Relaxed surfaces of TaAlO3 (Cm)

Miller indices refer to the conventional cell with roughly a = 5.0 Å, b = 8.6 Å, c = 7.4 Å, beta = 103.3°. A slab's termination, or an adsorbate's site, needn't be the most stable one. Unless it was free, the lattice is the bulk crystal's, which may come from another functional.

A (001) slab (6 Al, 18 O and 6 Ta atoms), relaxed in r2SCAN with the first 12 atoms held:
30
Lattice="5.0161 0 0 -2.5003 4.3486 0 0 0 28.0659" pbc="T T F"
Al 4.162 1.413 11.954
Al -0.85 4.313 11.954
O 2.468 1.449 12.432
O 0.026 2.862 12.432
O 2.473 4.275 12.438
Al 1.656 2.863 13.404
O 0.876 1.515 14.662
O 3.189 2.85 14.686
O 0.881 4.185 14.686
Ta 2.468 1.384 16.012
Ta -0.03 2.83 16.012
Ta 2.501 4.323 16.016
O 1.65 2.851 7.597
O 4.154 1.415 7.665
O -0.844 4.307 7.665
Ta 0.821 1.419 8.799
Ta 3.3 2.869 8.803
Ta 0.842 4.291 8.803
O 1.65 2.853 10.031
O 4.159 1.413 10.166
O -0.848 4.31 10.166
O 0.812 1.404 17.241
O 3.31 2.844 17.374
O 0.816 4.288 17.374
Al 3.314 2.838 19.157
Al 0.809 4.287 19.157
O 4.152 1.388 19.693
O 1.64 2.834 19.699
O -0.867 4.291 19.693
Al 0.803 1.388 20.614

A (010) slab (9 Al, 27 O and 9 Ta atoms), relaxed in r2SCAN:
45
Lattice="5.0239 0 0 -1.7028 7.2116 0 0 0 26.4771" pbc="T T F"
O -0.134 1.721 6.452
Al 0.707 2.865 7.432
O 2.248 3.524 7.423
Ta 4.556 0.164 7.512
O -0.987 5.78 7.635
Al 3.142 4.396 8.642
O 3.353 1.104 8.78
O -0.182 3.514 8.842
O 1.816 5.862 8.881
Ta 0.05 7.062 8.952
O 0.897 1.346 10.303
Al 0.8 3.165 10.281
O 2.496 3.647 10.277
Ta 2.531 7.2 10.348
O -0.821 5.963 10.376
Ta 1.731 0.068 11.811
O 3.415 1.408 11.762
Al 3.347 3.215 11.763
O 0.033 3.668 11.798
O 1.656 5.939 11.915
Ta 4.28 0.068 13.239
O 0.904 1.293 13.239
O 2.49 3.678 13.239
Al 0.852 4.63 13.239
O -0.658 5.919 13.239
O 1.656 5.939 14.562
Ta 1.731 0.068 14.666
O 3.415 1.408 14.716
Al 3.347 3.215 14.714
O 0.033 3.668 14.68
O -0.821 5.963 16.101
Ta 2.531 7.2 16.129
O 0.897 1.346 16.174
Al 0.8 3.165 16.196
O 2.496 3.647 16.2
Ta 0.05 7.062 17.525
O -0.182 3.514 17.635
O 1.816 5.862 17.596
O 3.353 1.104 17.697
Al 3.142 4.396 17.835
O -0.987 5.78 18.842
Ta 4.556 0.164 18.965
Al 0.707 2.865 19.045
O 2.248 3.524 19.054
O -0.134 1.721 20.025

A (001) slab (12 Al, 36 O and 12 Ta atoms), relaxed in r2SCAN with the first 24 atoms held:
60
Lattice="5.0161 0 0 -0.0155 8.6971 0 0 0 29.3231" pbc="T T F"
Al 1.651 0.036 13.211
Al 1.646 2.936 13.211
Al 4.151 4.384 13.211
Al 4.147 7.284 13.211
O 4.973 0.074 13.695
O 2.526 1.486 13.689
O 4.969 2.899 13.689
O 2.457 4.423 13.695
O 0.011 5.835 13.689
O 2.453 7.248 13.689
Al 4.156 1.486 14.662
Al 1.641 5.835 14.662
O 3.381 0.164 15.943
O 0.673 1.499 15.943
O 3.377 2.834 15.919
O 0.866 4.512 15.943
O 3.173 5.847 15.943
O 0.861 7.183 15.919
Ta 5.001 0.026 17.274
Ta 2.47 1.519 17.27
Ta 4.969 2.964 17.27
Ta 2.485 4.375 17.274
Ta 4.97 5.867 17.27
Ta 2.453 7.313 17.27
Al 0.008 0.009 7.682
O 4.219 1.368 8.694
O 4.205 7.383 8.732
O 1.535 0.031 8.751
O 1.64 5.849 8.821
O 1.645 2.911 8.879
O 4.16 4.378 8.867
Ta 3.324 2.922 10.022
Ta 0.819 4.398 10.038
Ta 3.295 5.831 10.022
Ta 3.312 0.047 10.076
Ta 0.802 1.496 10.098
Ta 0.827 7.24 10.1
O 4.137 1.49 11.274
O 1.667 5.812 11.287
O 1.642 0.033 11.435
O 1.663 2.939 11.417
O 4.158 4.379 11.406
O 4.135 7.28 11.421
O 3.32 2.944 18.473
O 3.315 0.066 18.599
O 0.794 1.492 18.599
O 0.799 4.422 18.599
O 3.292 5.847 18.599
O 0.793 7.293 18.615
Al 3.336 0.168 20.419
Al 3.321 5.746 20.419
Al 0.763 7.302 20.42
Al 0.813 1.598 20.484
Al 0.806 4.314 20.484
O 1.653 0.041 20.827
O 1.641 5.871 20.837
O 4.082 7.305 20.789
O 1.697 2.958 20.873
O 4.27 1.369 21.046
O 4.26 4.541 21.035

A (112) slab (15 Al, 45 O and 15 Ta atoms), relaxed in r2SCAN with the first 27 atoms held:
75
Lattice="5.0161 0 0 -0.8682 12.4682 0 0 0 27.3425" pbc="T T F"
Al 1.641 7.42 11.442
O 2.457 5.709 11.47
O 0.861 9.247 11.688
Al 1.646 4.216 11.936
Ta -0.031 11.287 11.902
O 1.647 0.808 12.151
O -0.047 4.463 12.347
O 3.173 8.172 12.48
Ta 2.453 10.134 12.715
O 3.301 12.099 12.986
O 2.526 3.311 13.164
O 0.866 7.083 13.253
Al 1.651 1.851 13.613
Ta -0.046 8.955 13.551
O 0.797 10.823 13.719
O -0.043 2.162 13.986
Al 4.156 3.873 13.957
O 3.377 5.7 14.203
Ta 2.485 7.74 14.418
Al 4.162 0.669 14.451
O 3.295 9.729 14.667
O 2.468 0.916 14.862
O 0.673 4.625 14.996
Ta -0.048 6.587 15.23
O 0.8 8.551 15.501
O -0.842 12.232 15.679
O 3.381 3.536 15.768
O 1.522 4.528 6.909
O 4.199 3.141 7.491
Ta 3.184 4.828 7.716
O 3.775 6.6 8.037
O 2.621 10.307 8.156
O 1.692 1.727 8.359
Ta 0.921 3.553 8.536
O -0.095 9.268 8.938
Al 3.987 10.882 9.016
O 4.299 0.263 9.142
Ta 3.393 2.364 9.324
Al 4.048 7.754 9.291
Al 1.588 9.574 9.265
O 4.278 4.361 9.615
O 2.397 8.114 9.916
O 0.689 11.529 9.917
Ta 0.843 1.182 10.177
O 1.712 3.141 10.481
O -0.011 6.9 10.606
O 3.307 10.597 10.782
Ta 3.342 0.047 11.025
Al 4.169 5.419 11.058
O 4.191 1.888 11.165
Ta 2.472 5.402 16.101
Al 3.244 10.815 16.062
O 3.312 7.284 16.252
Al 1.665 0.335 16.412
O 1.571 11.071 16.436
O 0.948 2.167 16.73
Al 0.675 9.642 16.891
Ta 0.005 4.182 16.981
O 0.749 6.216 17.213
O 4.015 9.922 17.361
O 3.245 0.999 17.474
Ta 2.552 2.981 17.802
O 3.354 5.02 18.12
O 0.131 12.432 18.089
O 1.45 8.789 18.198
Ta 0.162 1.751 18.601
Al 0.594 7.303 18.679
O 0.885 3.614 18.812
Al 3.004 9.462 18.799
O 3.936 7.833 19.143
Ta 2.558 0.369 19.298
Al 3.087 6.235 19.419
O 2.411 10.97 19.526
O 3.548 1.933 19.785
O 1.501 6.545 19.904

A (11-2) slab (12 Al, 36 O and 12 Ta atoms), relaxed in r2SCAN with the first 23 atoms held:
60
Lattice="5.0161 0 0 -0.8372 10.207 0 0 0 28.0728" pbc="T T F"
O 1.68 9.049 11.656
O 0.821 2.614 12.011
Al 2.515 2.25 12.324
Al 0.008 4.301 12.322
O 4.25 6.142 12.349
Ta 3.337 8.175 12.504
O 4.179 10.167 12.575
O 3.395 3.614 13.01
Ta 0.838 9.198 13.525
O 2.521 0.982 13.595
O 1.744 7.313 13.552
O 0.825 4.617 14.003
Al 2.519 4.302 14.373
O 4.057 8.275 14.478
Ta 4.206 0.05 14.577
O 0.017 1.919 14.729
O 3.337 5.691 15.084
Al 0.014 5.328 15.397
Al 2.524 7.378 15.394
O 1.749 9.22 15.421
Ta 1.673 1.045 15.577
O 2.516 3.038 15.648
O 0.894 6.691 16.082
O 1.603 4.826 7.587
O 0.108 8.785 7.839
Al 1.679 8.244 8.149
O 2.976 2.146 8.327
Ta 3.031 4.039 8.462
O 4.121 5.803 8.539
O 2.538 9.643 8.895
Al 4.239 9.299 9.185
Al 2.551 0.926 9.432
Ta 0.82 5.15 9.423
O 1.677 7.059 9.495
O 0.837 0.575 9.891
O 4.295 4.189 10.446
Ta 3.33 6.099 10.447
O 4.189 8.109 10.528
O 3.329 1.485 10.973
Al 0.015 1.216 11.32
O 1.524 5.207 11.408
Ta 0.841 7.18 11.509
O -0.003 0.145 16.585
Ta 4.204 2.09 16.619
O 0.022 4.052 16.687
O 3.345 7.751 17.029
Al 0.016 7.349 17.537
O 2.436 0.979 17.556
Ta 1.725 3.092 17.661
Al 2.564 9.157 17.844
O 2.577 4.971 17.871
O 0.874 8.797 18.124
Al 0.743 0.172 18.369
O 0.158 1.971 18.504
O 0.137 6.068 18.74
Ta 4.175 4.086 18.774
O 3.573 9.62 19.115
O 2.535 3.201 19.566
Ta 1.556 4.98 19.668
O 0.136 4.192 20.568
